Relaxed surfaces of Ni15Zn4Al (P4/mmm)

Miller indices refer to the conventional cell with roughly a = 3.6 Å, c = 18.0 Å. A slab's termination, or an adsorbate's site, needn't be the most stable one. Unless it was free, the lattice is the bulk crystal's, which may come from another functional.

A (115) slab (4 Al, 60 Ni and 16 Zn atoms, net moment 25.3 μB), relaxed in RPBE:
80
Lattice="5.1062 0 0 2.5531 22.134 0 0 0 20.2611" pbc="T T F"
Zn 2.553 2.941 6.879
Zn 5.106 7.381 6.88
Zn 2.553 11.815 6.878
Zn 5.106 16.258 6.876
Al 2.553 20.661 6.996
Ni 1.274 0.721 7.08
Ni 3.832 0.721 7.08
Ni 5.106 2.962 7.08
Ni 1.273 5.162 7.075
Ni 3.833 5.162 7.075
Ni 2.553 7.39 7.077
Ni 1.282 9.594 7.076
Ni 3.824 9.594 7.076
Ni 5.106 11.818 7.075
Ni 3.84 14.026 7.073
Ni 6.373 14.026 7.073
Ni 2.553 16.251 7.085
Ni 3.825 18.473 7.081
Ni 6.388 18.473 7.081
Ni 5.106 20.665 7.07
Ni 2.553 1.5 9.084
Zn 5.106 1.478 9.136
Ni 1.298 3.681 9.08
Ni 3.808 3.681 9.08
Zn 2.553 5.907 9.132
Ni 5.106 5.932 9.08
Ni 1.257 8.111 9.081
Ni 3.85 8.111 9.081
Zn 5.106 10.338 9.133
Ni 2.553 10.363 9.08
Ni 3.81 12.541 9.079
Ni 6.402 12.541 9.079
Zn 2.553 14.762 9.124
Ni 5.106 14.798 9.072
Ni 3.846 16.982 9.088
Ni 6.367 16.982 9.088
Ni 2.553 19.196 9.104
Al 5.106 19.198 9.123
Ni 3.816 21.382 9.094
Ni 6.396 21.382 9.094
Zn 2.553 0.01 11.137
Zn 5.106 4.434 11.128
Zn 2.553 8.864 11.129
Zn 5.106 13.294 11.125
Al 2.553 17.708 11.138
Ni 1.296 2.231 11.182
Ni 3.81 2.231 11.182
Ni 2.553 4.409 11.181
Ni 1.257 6.66 11.18
Ni 3.85 6.66 11.18
Ni 5.106 8.84 11.181
Ni 1.298 11.091 11.181
Ni 3.808 11.091 11.181
Ni 2.553 13.272 11.177
Ni 3.843 15.524 11.167
Ni 6.369 15.524 11.167
Ni 5.106 17.71 11.157
Ni 3.814 19.923 11.174
Ni 6.399 19.923 11.174
Ni 2.553 22.107 11.189
Ni 1.266 0.745 13.188
Ni 3.84 0.745 13.188
Ni 5.106 2.954 13.186
Ni 1.282 5.178 13.186
Ni 3.824 5.178 13.186
Ni 2.553 7.382 13.184
Ni 1.273 9.61 13.186
Ni 3.833 9.61 13.186
Ni 5.106 11.81 13.181
Ni 3.832 14.051 13.182
Ni 6.38 14.051 13.182
Ni 2.553 16.241 13.192
Ni 3.835 18.433 13.18
Ni 6.378 18.433 13.18
Ni 5.106 20.655 13.176
Al 5.106 16.244 13.265
Zn 2.553 2.957 13.383
Zn 5.106 7.391 13.382
Zn 2.553 11.83 13.382
Zn 2.553 20.648 13.385

A (115) slab with H2O added as an adsorbate (4 Al, 2 H, 60 Ni, 1 O and 16 Zn atoms, net moment 25.3 μB), relaxed in RPBE with the first 40 atoms held:
83
Lattice="5.1062 0 0 2.5531 22.134 0 0 0 20.2611" pbc="T T F"
Zn 2.553 2.941 5.629
Zn 5.106 7.381 5.63
Zn 2.553 11.815 5.628
Zn 5.106 16.258 5.626
Al 2.553 20.661 5.746
Ni 1.274 0.721 5.83
Ni 3.832 0.721 5.83
Ni 5.106 2.962 5.83
Ni 1.273 5.162 5.825
Ni 3.833 5.162 5.825
Ni 2.553 7.39 5.827
Ni 1.282 9.594 5.826
Ni 3.824 9.594 5.826
Ni 5.106 11.818 5.825
Ni 3.84 14.026 5.823
Ni 6.373 14.026 5.823
Ni 2.553 16.251 5.835
Ni 3.825 18.473 5.831
Ni 6.388 18.473 5.831
Ni 5.106 20.665 5.82
Ni 2.553 1.5 7.834
Ni 1.298 3.681 7.83
Ni 3.808 3.681 7.83
Ni 5.106 5.932 7.83
Ni 1.257 8.111 7.831
Ni 3.85 8.111 7.831
Ni 2.553 10.363 7.83
Ni 3.81 12.541 7.829
Ni 6.402 12.541 7.829
Ni 5.106 14.798 7.822
Ni 3.846 16.982 7.838
Ni 6.367 16.982 7.838
Ni 3.816 21.382 7.844
Ni 6.396 21.382 7.844
Zn 5.106 1.478 7.886
Zn 2.553 5.907 7.882
Zn 5.106 10.338 7.883
Zn 2.553 14.762 7.874
Ni 2.553 19.196 7.854
Al 5.106 19.198 7.873
Zn 2.553 0.006 9.887
Ni 1.296 2.227 9.934
Ni 3.811 2.227 9.934
Ni 2.553 4.402 9.927
Zn 5.106 4.432 9.87
Ni 1.267 6.658 9.94
Ni 3.841 6.658 9.94
Zn 2.553 8.849 9.895
Ni 5.105 8.837 9.924
Ni 1.3 11.09 9.927
Ni 3.806 11.088 9.929
Ni 2.553 13.271 9.928
Zn 5.106 13.293 9.873
Ni 3.843 15.523 9.918
Ni 6.37 15.523 9.918
Al 2.553 17.707 9.888
Ni 5.106 17.708 9.907
Ni 3.814 19.921 9.925
Ni 6.399 19.921 9.925
Ni 2.553 22.105 9.939
Ni 1.267 0.736 11.94
Ni 3.839 0.737 11.94
Ni 5.106 2.943 11.938
Ni 1.278 5.152 11.926
Ni 3.825 5.15 11.926
Ni 1.264 9.622 11.924
Ni 3.838 9.622 11.93
Ni 5.106 11.815 11.93
Ni 3.833 14.051 11.931
Ni 6.38 14.051 11.931
Ni 2.553 16.239 11.942
Ni 3.835 18.43 11.93
Ni 6.378 18.43 11.93
Ni 5.106 20.649 11.928
Ni 2.552 7.372 12.013
Al 5.106 16.242 12.016
Zn 2.552 2.944 12.14
Zn 5.105 7.38 12.081
Zn 2.552 11.834 12.133
Zn 2.553 20.642 12.138
O 2.608 7.455 14.577
H 2.237 6.558 14.667
H 1.859 8.042 14.782

A (115) slab with NH3 added as an adsorbate (4 Al, 3 H, 1 N, 60 Ni and 16 Zn atoms, net moment 25.1 μB), relaxed in RPBE with the first 40 atoms held:
84
Lattice="5.1062 0 0 2.5531 22.134 0 0 0 20.2611" pbc="T T F"
Zn 2.553 2.941 5.629
Zn 5.106 7.381 5.63
Zn 2.553 11.815 5.628
Zn 5.106 16.258 5.626
Al 2.553 20.661 5.746
Ni 1.274 0.721 5.83
Ni 3.832 0.721 5.83
Ni 5.106 2.962 5.83
Ni 1.273 5.162 5.825
Ni 3.833 5.162 5.825
Ni 2.553 7.39 5.827
Ni 1.282 9.594 5.826
Ni 3.824 9.594 5.826
Ni 5.106 11.818 5.825
Ni 3.84 14.026 5.823
Ni 6.373 14.026 5.823
Ni 2.553 16.251 5.835
Ni 3.825 18.473 5.831
Ni 6.388 18.473 5.831
Ni 5.106 20.665 5.82
Ni 2.553 1.5 7.834
Ni 1.298 3.681 7.83
Ni 3.808 3.681 7.83
Ni 5.106 5.932 7.83
Ni 1.257 8.111 7.831
Ni 3.85 8.111 7.831
Ni 2.553 10.363 7.83
Ni 3.81 12.541 7.829
Ni 6.402 12.541 7.829
Ni 5.106 14.798 7.822
Ni 3.846 16.982 7.838
Ni 6.367 16.982 7.838
Ni 3.816 21.382 7.844
Ni 6.396 21.382 7.844
Zn 5.106 1.478 7.886
Zn 2.553 5.907 7.882
Zn 5.106 10.338 7.883
Zn 2.553 14.762 7.874
Ni 2.553 19.196 7.854
Al 5.106 19.198 7.873
Zn 2.553 0.009 9.887
Ni 1.296 2.229 9.934
Ni 3.811 2.229 9.934
Ni 2.553 4.405 9.931
Zn 5.106 4.43 9.878
Ni 1.257 6.655 9.932
Ni 3.849 6.655 9.932
Ni 5.106 8.831 9.925
Zn 2.554 8.864 9.867
Ni 3.83 11.087 9.948
Ni 6.382 11.087 9.948
Ni 2.553 13.27 9.912
Zn 5.106 13.264 9.909
Ni 3.846 15.522 9.91
Ni 6.366 15.522 9.91
Al 2.553 17.709 9.887
Ni 5.106 17.712 9.906
Ni 3.814 19.924 9.924
Ni 6.399 19.924 9.924
Ni 2.553 22.107 9.939
Ni 1.267 0.742 11.94
Ni 3.84 0.742 11.94
Ni 5.106 2.947 11.939
Ni 1.283 5.166 11.937
Ni 3.824 5.166 11.937
Ni 2.553 7.368 11.934
Ni 1.276 9.569 11.92
Ni 3.832 9.569 11.921
Ni 3.821 14.078 11.919
Ni 6.392 14.078 11.917
Ni 2.553 16.253 11.939
Ni 3.834 18.438 11.93
Ni 6.379 18.438 11.93
Ni 5.106 20.655 11.927
Zn 2.552 11.818 12.027
Al 5.107 16.254 12.011
Zn 2.553 2.95 12.137
Zn 5.107 7.37 12.141
Ni 5.106 11.804 12.134
Zn 2.553 20.648 12.137
N 5.112 11.946 14.234
H 5.226 11.005 14.619
H 4.243 12.336 14.604
H 5.877 12.528 14.583
